Relaxed structures from a DFT study of an N vacancy near the interface of pseudomorphic Al0.25Ga0.75N on GaN(0001)

They can include metastable forms and reference structures, such as a clean host or a free molecule. Learned potentials proposed many of the starting structures, and made any amorphous part.

A periodic cell (Al40Ga280N319, net moment 1 μB), relaxed in HSE06:
639
Lattice="12.7344 11.0283 0 -12.7344 11.0283 0 0 0 25.7721" pbc="T T T"
N -3.212 12.849 0.602
N -0.009 1.841 0.713
N -4.783 4.595 0.713
N -1.596 4.596 0.712
N 1.585 4.592 0.713
N 4.773 4.587 0.713
N -6.377 7.349 0.672
N 3.18 7.349 0.711
N 6.363 7.347 0.667
N -3.192 7.356 0.714
N -0.005 7.352 0.668
N -11.151 10.106 0.714
N -7.975 10.102 0.717
N -1.601 10.105 0.709
N 1.589 10.105 0.709
N 4.769 10.104 0.711
N 7.955 10.105 0.711
N 11.133 10.106 0.712
N -9.561 12.862 0.672
N -0.008 12.866 0.706
N 3.179 12.863 0.666
N 6.363 12.867 0.712
N 9.544 12.866 0.668
N -4.784 15.616 0.708
N -1.595 15.615 0.706
N 1.585 15.618 0.709
N 4.772 15.618 0.712
N -3.189 18.378 0.709
N -0.007 18.376 0.667
N 3.176 18.378 0.713
N -4.785 10.097 0.75
N -6.384 12.865 0.75
Ga -3.189 3.671 1.336
Ga -0.007 3.677 1.348
Ga 3.178 3.667 1.338
Ga -4.788 6.436 1.338
Ga -1.594 6.437 1.334
Ga 1.582 6.434 1.335
Ga 4.776 6.43 1.333
Ga -6.386 9.177 1.35
Ga -0.005 9.184 1.333
Ga 3.179 9.186 1.346
Ga 6.363 9.18 1.334
Ga 9.544 9.187 1.347
Ga -11.149 11.948 1.338
Ga -7.982 11.941 1.35
Ga -4.787 11.942 1.343
Ga -1.61 11.947 1.316
Ga 1.592 11.946 1.333
Ga 4.767 11.946 1.335
Ga 7.959 11.948 1.335
Ga 11.13 11.949 1.336
Ga -3.193 14.688 1.316
Ga -0.004 14.701 1.346
Ga 3.179 14.695 1.335
Ga 6.363 14.702 1.349
Ga -4.784 17.459 1.333
Ga -1.594 17.46 1.333
Ga 1.58 17.46 1.335
Ga 4.772 17.459 1.338
Ga -0.009 20.21 1.336
Ga -9.564 9.185 1.352
Ga -3.189 9.187 1.354
Ga -6.374 14.702 1.353
N -3.189 3.673 3.293
N -0.006 3.675 3.301
N 3.178 3.672 3.295
N -4.783 6.433 3.296
N -1.596 6.434 3.292
N 1.585 6.433 3.293
N 4.772 6.431 3.291
N -9.56 9.186 3.305
N -6.378 9.184 3.304
N -3.187 9.188 3.306
N -0.005 9.188 3.291
N 3.179 9.188 3.299
N 6.363 9.184 3.292
N 9.545 9.187 3.3
N -11.149 11.946 3.296
N -7.971 11.943 3.304
N -4.776 11.948 3.298
N -1.604 11.949 3.276
N 1.588 11.946 3.29
N 4.769 11.945 3.292
N 7.956 11.946 3.293
N 11.135 11.946 3.293
N -6.372 14.704 3.306
N -3.188 14.693 3.276
N -0.005 14.701 3.297
N 3.178 14.699 3.292
N 6.362 14.702 3.302
N -4.781 17.458 3.291
N -1.596 17.458 3.29
N 1.584 17.459 3.293
N 4.771 17.459 3.295
N -0.007 20.213 3.293
Ga -0.007 1.836 3.931
Ga -4.779 4.594 3.931
Ga -1.598 4.595 3.93
Ga 1.587 4.595 3.93
Ga 4.769 4.594 3.932
Ga -6.374 7.348 3.938
Ga -3.188 7.349 3.933
Ga 3.179 7.349 3.929
Ga 6.363 7.348 3.931
Ga -0.006 7.352 3.932
Ga -11.152 10.107 3.932
Ga -7.968 10.105 3.939
Ga -4.782 10.107 3.931
Ga -1.596 10.111 3.927
Ga 1.587 10.107 3.928
Ga 4.772 10.107 3.929
Ga 7.953 10.107 3.929
Ga 11.137 10.108 3.93
Ga -9.56 12.865 3.938
Ga -6.374 12.863 3.93
Ga -3.188 12.864 3.935
Ga -0.007 12.862 3.923
Ga 3.178 12.863 3.932
Ga 6.362 12.863 3.93
Ga 9.545 12.865 3.933
Ga -4.777 15.619 3.926
Ga -1.599 15.619 3.923
Ga 1.588 15.62 3.929
Ga 4.769 15.62 3.931
Ga -3.189 18.376 3.928
Ga -0.006 18.377 3.933
Ga 3.177 18.376 3.932
N -0.005 1.837 5.888
N -4.779 4.594 5.888
N -1.596 4.594 5.887
N 1.588 4.595 5.887
N 4.771 4.594 5.888
N -6.372 7.349 5.893
N 6.364 7.35 5.887
N -3.188 7.35 5.889
N -0.004 7.351 5.888
N 3.18 7.35 5.886
N -11.148 10.108 5.889
N -7.965 10.107 5.894
N -4.78 10.108 5.888
N -1.595 10.11 5.884
N 1.588 10.108 5.885
N 4.772 10.107 5.886
N 7.955 10.108 5.886
N 11.138 10.108 5.887
N -9.557 12.865 5.893
N -6.372 12.864 5.888
N -3.187 12.865 5.888
N -0.005 12.863 5.881
N 3.179 12.864 5.887
N 6.363 12.864 5.887
N 9.546 12.865 5.889
N -4.777 15.621 5.884
N -1.597 15.621 5.881
N 1.588 15.621 5.886
N 4.771 15.621 5.888
N -3.187 18.378 5.885
N -0.005 18.378 5.888
N 3.179 18.378 5.889
Ga -3.187 3.675 6.524
Ga -0.004 3.675 6.524
Ga 3.179 3.676 6.525
Ga -4.779 6.431 6.525
Ga -1.596 6.432 6.524
Ga 1.588 6.432 6.523
Ga 4.771 6.432 6.523
Ga -9.557 9.188 6.526
Ga -6.371 9.189 6.525
Ga -3.187 9.19 6.522
Ga -0.004 9.19 6.522
Ga 3.18 9.189 6.522
Ga 6.364 9.188 6.522
Ga 9.547 9.188 6.523
Ga -11.148 11.946 6.526
Ga -7.963 11.946 6.525
Ga -4.78 11.945 6.523
Ga -1.595 11.946 6.523
Ga 1.587 11.945 6.52
Ga 4.772 11.945 6.522
Ga 7.955 11.945 6.523
Ga 11.138 11.946 6.524
Ga -6.37 14.703 6.522
Ga -3.187 14.703 6.523
Ga -0.005 14.702 6.519
Ga 3.18 14.702 6.523
Ga 6.363 14.702 6.524
Ga -4.778 17.459 6.521
Ga -1.596 17.458 6.521
Ga 1.587 17.459 6.523
Ga 4.77 17.459 6.525
Ga -0.005 20.217 6.524
N -3.186 3.676 8.48
N -0.003 3.676 8.482
N 3.181 3.676 8.481
N -4.778 6.432 8.481
N -1.594 6.432 8.48
N 1.59 6.433 8.479
N 4.773 6.433 8.479
N -9.554 9.189 8.484
N -6.37 9.19 8.481
N -3.186 9.19 8.481
N -0.002 9.19 8.478
N 3.181 9.189 8.48
N 6.365 9.19 8.478
N 9.548 9.189 8.481
N -11.146 11.946 8.481
N -7.962 11.947 8.481
N -4.778 11.947 8.479
N -1.594 11.947 8.478
N 1.589 11.946 8.476
N 4.773 11.946 8.478
N 7.956 11.946 8.479
N 11.14 11.947 8.48
N -6.369 14.704 8.48
N -3.186 14.704 8.478
N -0.003 14.703 8.478
N 3.181 14.704 8.478
N 6.365 14.704 8.482
N -4.778 17.46 8.477
N -1.595 17.46 8.477
N 1.589 17.46 8.479
N 4.772 17.46 8.481
N -0.003 20.218 8.479
Ga -0.003 1.837 9.118
Ga -4.776 4.595 9.117
Ga -1.595 4.595 9.117
Ga 1.59 4.596 9.117
Ga 4.772 4.595 9.116
Ga -6.37 7.351 9.115
Ga -3.186 7.35 9.116
Ga -0.002 7.352 9.114
Ga 3.181 7.35 9.116
Ga 6.365 7.351 9.113
Ga -11.147 10.109 9.118
Ga -7.961 10.109 9.117
Ga -4.779 10.109 9.116
Ga -1.593 10.109 9.115
Ga 1.588 10.109 9.115
Ga 4.774 10.109 9.116
Ga 7.955 10.109 9.116
Ga 11.141 10.109 9.116
Ga -9.554 12.866 9.115
Ga -6.369 12.865 9.116
Ga -3.186 12.866 9.113
Ga -0.002 12.864 9.114
Ga 3.181 12.865 9.112
Ga 6.365 12.864 9.116
Ga 9.548 12.866 9.114
Ga -4.777 15.624 9.115
Ga -1.595 15.623 9.114
Ga 1.59 15.623 9.114
Ga 4.772 15.623 9.117
Ga -3.186 18.378 9.114
Ga -0.003 18.38 9.113
Ga 3.181 18.378 9.117
N -0.001 1.836 11.075
N -4.774 4.597 11.075
N -1.595 4.597 11.075
N 1.593 4.597 11.075
N 4.772 4.597 11.073
N -3.184 7.35 11.073
N 3.183 7.349 11.073
N -6.368 7.352 11.069
N -0.001 7.352 11.068
N 6.366 7.352 11.067
N -11.146 10.111 11.075
N -7.958 10.111 11.074
N -4.779 10.111 11.073
N -1.59 10.11 11.072
N 1.589 10.11 11.072
N 4.777 10.111 11.073
N 7.955 10.111 11.073
N 11.144 10.111 11.073
N -9.552 12.867 11.069
N -6.368 12.864 11.073
N -3.184 12.867 11.067
N 0 12.864 11.071
N 3.183 12.866 11.066
N 6.366 12.864 11.073
N 9.55 12.867 11.069
N -4.774 15.625 11.072
N -1.595 15.625 11.071
N 1.594 15.625 11.071
N 4.773 15.625 11.073
N -3.185 18.378 11.072
N -0.001 18.381 11.067
N 3.183 18.378 11.074
Ga -3.184 3.674 11.713
Ga -0.001 3.677 11.702
Ga 3.183 3.674 11.713
Ga -4.778 6.435 11.713
Ga -1.591 6.435 11.713
Ga 1.589 6.435 11.713
Ga 4.777 6.434 11.712
Ga -9.551 9.191 11.701
Ga -6.368 9.188 11.712
Ga -3.184 9.19 11.699
Ga 0 9.188 11.711
Ga 3.183 9.19 11.7
Ga 6.366 9.188 11.711
Ga 9.55 9.191 11.7
Ga -11.141 11.949 11.713
Ga -7.962 11.949 11.712
Ga -4.774 11.949 11.71
Ga -1.594 11.948 11.709
Ga 1.594 11.948 11.709
Ga 4.773 11.948 11.711
Ga 7.96 11.949 11.712
Ga 11.14 11.949 11.712
Ga -6.368 14.705 11.699
Ga -3.184 14.703 11.709
Ga 0 14.705 11.697
Ga 3.183 14.702 11.71
Ga 6.367 14.705 11.701
Ga -4.778 17.463 11.71
Ga -1.591 17.464 11.709
Ga 1.589 17.463 11.71
Ga 4.777 17.463 11.712
Ga -0.001 20.217 11.711
N -9.55 9.192 13.649
N -3.183 9.191 13.647
N 3.185 9.19 13.648
N 9.551 9.192 13.648
N -6.367 14.705 13.646
N 0.002 14.706 13.644
N 6.368 14.706 13.649
N -3.183 3.643 13.674
N 3.184 3.642 13.674
N 0 3.678 13.65
N -4.805 6.452 13.674
N -1.561 6.452 13.674
N 1.562 6.451 13.674
N 4.806 6.451 13.673
N -6.367 9.157 13.672
N 0.001 9.156 13.671
N 6.368 9.156 13.672
N -11.112 11.967 13.674
N -7.989 11.966 13.672
N -4.744 11.966 13.67
N -1.62 11.965 13.67
N 1.625 11.965 13.67
N 4.747 11.965 13.671
N 7.99 11.966 13.673
N 11.113 11.966 13.673
N -3.183 14.672 13.669
N 3.185 14.671 13.671
N -4.805 17.481 13.67
N -1.561 17.482 13.669
N 1.563 17.481 13.671
N 4.807 17.481 13.673
N 0.001 20.186 13.672
Ga 0.001 1.842 14.291
Ga -4.776 4.596 14.29
Ga -1.59 4.596 14.291
Ga 1.591 4.595 14.291
Ga 4.778 4.595 14.29
Al -6.366 7.355 14.277
Ga -3.183 7.356 14.291
Al 0.001 7.353 14.276
Ga 3.185 7.354 14.29
Al 6.367 7.353 14.275
Ga -11.14 10.11 14.289
Ga -7.959 10.11 14.291
Ga -4.773 10.11 14.287
Ga -1.592 10.108 14.286
Ga 1.595 10.109 14.288
Ga 4.775 10.109 14.289
Ga 7.961 10.109 14.289
Ga 11.141 10.11 14.289
Al -9.549 12.868 14.277
Ga -6.366 12.87 14.287
Al -3.182 12.868 14.271
Ga 0.003 12.87 14.283
Al 3.186 12.867 14.273
Ga 6.368 12.87 14.289
Al 9.551 12.868 14.276
Ga -4.778 15.624 14.285
Ga -1.588 15.625 14.283
Ga 1.592 15.624 14.286
Ga 4.778 15.624 14.289
Ga -3.183 18.384 14.287
Al 0.001 18.383 14.273
Ga 3.185 18.384 14.289
N 0.002 1.876 16.247
N -4.804 4.581 16.247
N -1.56 4.581 16.248
N 1.564 4.579 16.248
N 4.809 4.577 16.247
N -6.364 7.357 16.173
N -3.182 7.391 16.248
N 0.001 7.353 16.172
N 3.186 7.387 16.247
N 6.368 7.353 16.171
N -11.11 10.095 16.246
N -7.986 10.095 16.248
N -4.743 10.094 16.243
N -1.62 10.09 16.241
N 1.625 10.092 16.245
N 4.747 10.093 16.245
N 7.99 10.093 16.245
N 11.113 10.094 16.245
N -9.547 12.868 16.173
N -6.365 12.903 16.243
N -3.178 12.87 16.165
N 0.007 12.904 16.238
N 3.188 12.868 16.168
N 6.37 12.904 16.246
N 9.552 12.869 16.172
N -4.806 15.609 16.241
N -1.556 15.611 16.238
N 1.566 15.609 16.242
N 4.809 15.609 16.245
N -3.183 18.417 16.244
N 0.003 18.384 16.168
N 3.186 18.419 16.245
Al 0.001 3.679 16.848
Al -9.549 9.194 16.845
Al -3.183 9.195 16.847
Ga 0.002 9.183 16.849
Al 3.186 9.19 16.846
Ga 6.369 9.182 16.849
Al 9.552 9.192 16.844
Ga -4.765 11.954 16.842
Ga -1.59 11.951 16.835
Ga 1.604 11.952 16.845
Ga 4.771 11.953 16.848
Ga 7.968 11.953 16.849
Ga 11.137 11.954 16.85
Al -6.364 14.703 16.847
Ga -3.18 14.704 16.835
Al 0.005 14.707 16.838
Ga 3.187 14.698 16.847
Al 6.37 14.707 16.845
Ga -4.781 17.467 16.848
Ga -1.582 17.47 16.845
Ga 1.587 17.469 16.846
Ga 4.785 17.469 16.849
Ga 0.002 20.214 16.848
Ga -3.182 3.671 16.851
Ga 3.187 3.669 16.853
Ga -4.78 6.441 16.852
Ga -1.585 6.441 16.853
Ga 1.586 6.438 16.851
Ga 4.785 6.436 16.852
Ga -6.363 9.187 16.853
Ga -11.133 11.954 16.85
Ga -7.961 11.955 16.853
N 0.001 3.68 18.741
N -9.549 9.194 18.737
N -3.186 9.2 18.742
N 3.187 9.188 18.738
N 9.552 9.192 18.737
N -6.362 14.699 18.741
N 0.007 14.708 18.73
N 6.371 14.708 18.738
N -3.182 3.643 18.809
N 3.188 3.641 18.811
N 4.811 6.447 18.81
N -4.805 6.458 18.81
N -1.562 6.458 18.811
N 1.561 6.453 18.809
N -6.36 9.162 18.812
N 0.002 9.154 18.806
N 6.369 9.152 18.807
N -11.107 11.97 18.808
N -7.982 11.97 18.812
N -4.731 11.974 18.795
N -1.607 11.964 18.787
N 1.633 11.966 18.802
N 4.748 11.966 18.805
N 7.994 11.968 18.806
N 11.112 11.969 18.807
N -3.177 14.682 18.787
N 3.189 14.669 18.804
N -4.806 17.481 18.805
N -1.555 17.487 18.801
N 1.562 17.484 18.804
N 4.812 17.486 18.806
N 0.002 20.186 18.805
Ga 0.002 1.849 19.412
Ga -4.78 4.597 19.412
Ga -1.585 4.597 19.413
Ga 1.588 4.592 19.413
Ga 4.791 4.585 19.419
Al -6.364 7.36 19.411
Ga -3.185 7.372 19.419
Al 0.001 7.354 19.411
Ga 3.187 7.357 19.413
Al 6.369 7.351 19.41
Ga -11.134 10.11 19.41
Ga -7.964 10.108 19.412
Ga -4.765 10.126 19.423
Ga -1.597 10.109 19.407
Ga 1.602 10.105 19.409
Ga 4.771 10.105 19.41
Ga 7.967 10.107 19.41
Ga 11.137 10.108 19.41
Al -9.545 12.868 19.412
Ga -6.349 12.868 19.423
Al -3.163 12.878 19.369
Ga 0.01 12.877 19.401
Al 3.19 12.868 19.406
Ga 6.371 12.877 19.41
Al 9.552 12.87 19.41
Ga -4.779 15.619 19.407
Ga -1.578 15.626 19.401
Ga 1.591 15.623 19.406
Ga 4.786 15.624 19.41
Ga -3.182 18.39 19.408
Al 0.003 18.386 19.406
Ga 3.186 18.392 19.409
N -3.116 12.905 21.236
N 6.368 7.348 21.3
N -6.366 7.363 21.3
N 0 7.354 21.301
N -9.545 12.865 21.301
N 3.193 12.868 21.296
N 9.551 12.871 21.3
N 0.004 18.387 21.296
N 0 1.88 21.37
N -4.807 4.585 21.371
N -1.561 4.586 21.373
N 1.563 4.576 21.372
N 4.823 4.561 21.381
N -3.189 7.413 21.382
N 3.189 7.382 21.372
N -11.112 10.095 21.368
N -7.997 10.09 21.367
N -4.746 10.129 21.388
N -1.625 10.095 21.368
N 1.627 10.088 21.368
N 4.744 10.089 21.369
N 7.99 10.091 21.368
N 11.108 10.093 21.368
N -6.338 12.883 21.387
N 0.023 12.908 21.359
N 6.37 12.907 21.368
N -4.805 15.6 21.368
N -1.543 15.619 21.359
N 1.568 15.609 21.364
N 4.812 15.61 21.368
N -3.184 18.418 21.367
N 3.184 18.42 21.367
Ga -1.579 11.96 21.946
Ga -3.166 14.708 21.946
Ga -3.184 3.673 21.973
Al -0.002 3.682 21.975
Ga 3.188 3.663 21.975
Ga -4.785 6.448 21.975
Ga 1.584 6.437 21.973
Ga 4.788 6.425 21.975
Ga -1.591 6.45 21.976
Al -9.555 9.192 21.973
Ga -6.368 9.196 21.973
Al -3.2 9.221 21.99
Ga -0.002 9.184 21.97
Al 3.186 9.185 21.973
Ga 6.367 9.178 21.971
Al 9.549 9.19 21.972
Ga -7.957 11.947 21.973
Ga -11.134 11.955 21.973
Ga -4.672 12.008 22.038
Ga 1.611 11.951 21.966
Ga 4.773 11.951 21.971
Ga 7.967 11.953 21.971
Ga 11.134 11.954 21.972
Al -6.35 14.676 21.99
Al 0.01 14.708 21.963
Ga 3.189 14.697 21.969
Al 6.369 14.708 21.973
Ga -4.782 17.46 21.97
Ga -1.579 17.474 21.966
Ga 1.586 17.469 21.969
Ga 4.784 17.472 21.972
Ga -0.001 20.215 21.971
N -3.188 3.64 23.93
N 3.18 3.631 23.932
N -0.009 3.684 23.869
N 4.816 6.423 23.932
N -4.818 6.459 23.932
N -1.579 6.477 23.933
N 1.55 6.453 23.93
N -6.404 9.134 23.925
N 6.364 9.14 23.929
N -9.572 9.182 23.866
N -0.015 9.155 23.928
N 3.182 9.179 23.867
N 9.544 9.185 23.866
N -3.25 9.259 23.889
N -8.03 11.948 23.925
N -11.123 11.968 23.93
N -1.604 11.968 23.908
N 1.634 11.961 23.925
N 4.743 11.962 23.928
N 7.991 11.965 23.929
N 11.101 11.967 23.929
N -6.343 14.614 23.888
N -3.172 14.682 23.908
N 0.004 14.704 23.859
N 3.183 14.66 23.927
N 6.367 14.704 23.867
N -4.815 17.463 23.928
N -1.558 17.485 23.925
N 1.552 17.479 23.927
N 4.801 17.475 23.93
N -0.009 20.179 23.928
Ga -0.011 1.848 24.531
Ga -4.782 4.597 24.532
Ga -1.598 4.607 24.531
Ga 1.585 4.593 24.532
Ga 4.794 4.551 24.534
Al -6.379 7.346 24.544
Ga 3.186 7.342 24.53
Al 6.365 7.34 24.54
Ga -3.212 7.394 24.534
Al -0.009 7.357 24.541
Ga -11.151 10.107 24.532
Ga -7.989 10.095 24.533
Ga -1.616 10.112 24.529
Ga 1.592 10.101 24.528
Ga 4.769 10.101 24.529
Ga 7.958 10.103 24.53
Ga 11.13 10.106 24.53
Al -9.566 12.863 24.544
Al -3.136 12.893 24.466
Ga 0.018 12.874 24.526
Al 3.187 12.862 24.538
Ga 6.366 12.87 24.53
Al 9.546 12.868 24.54
Ga -4.786 15.599 24.529
Ga -1.575 15.631 24.526
Ga 1.59 15.62 24.527
Ga 4.777 15.617 24.53
Ga -3.19 18.379 24.528
Al -0.003 18.383 24.539
Ga 3.176 18.381 24.531
Ga -4.888 10.193 24.568
Ga -6.353 12.729 24.567
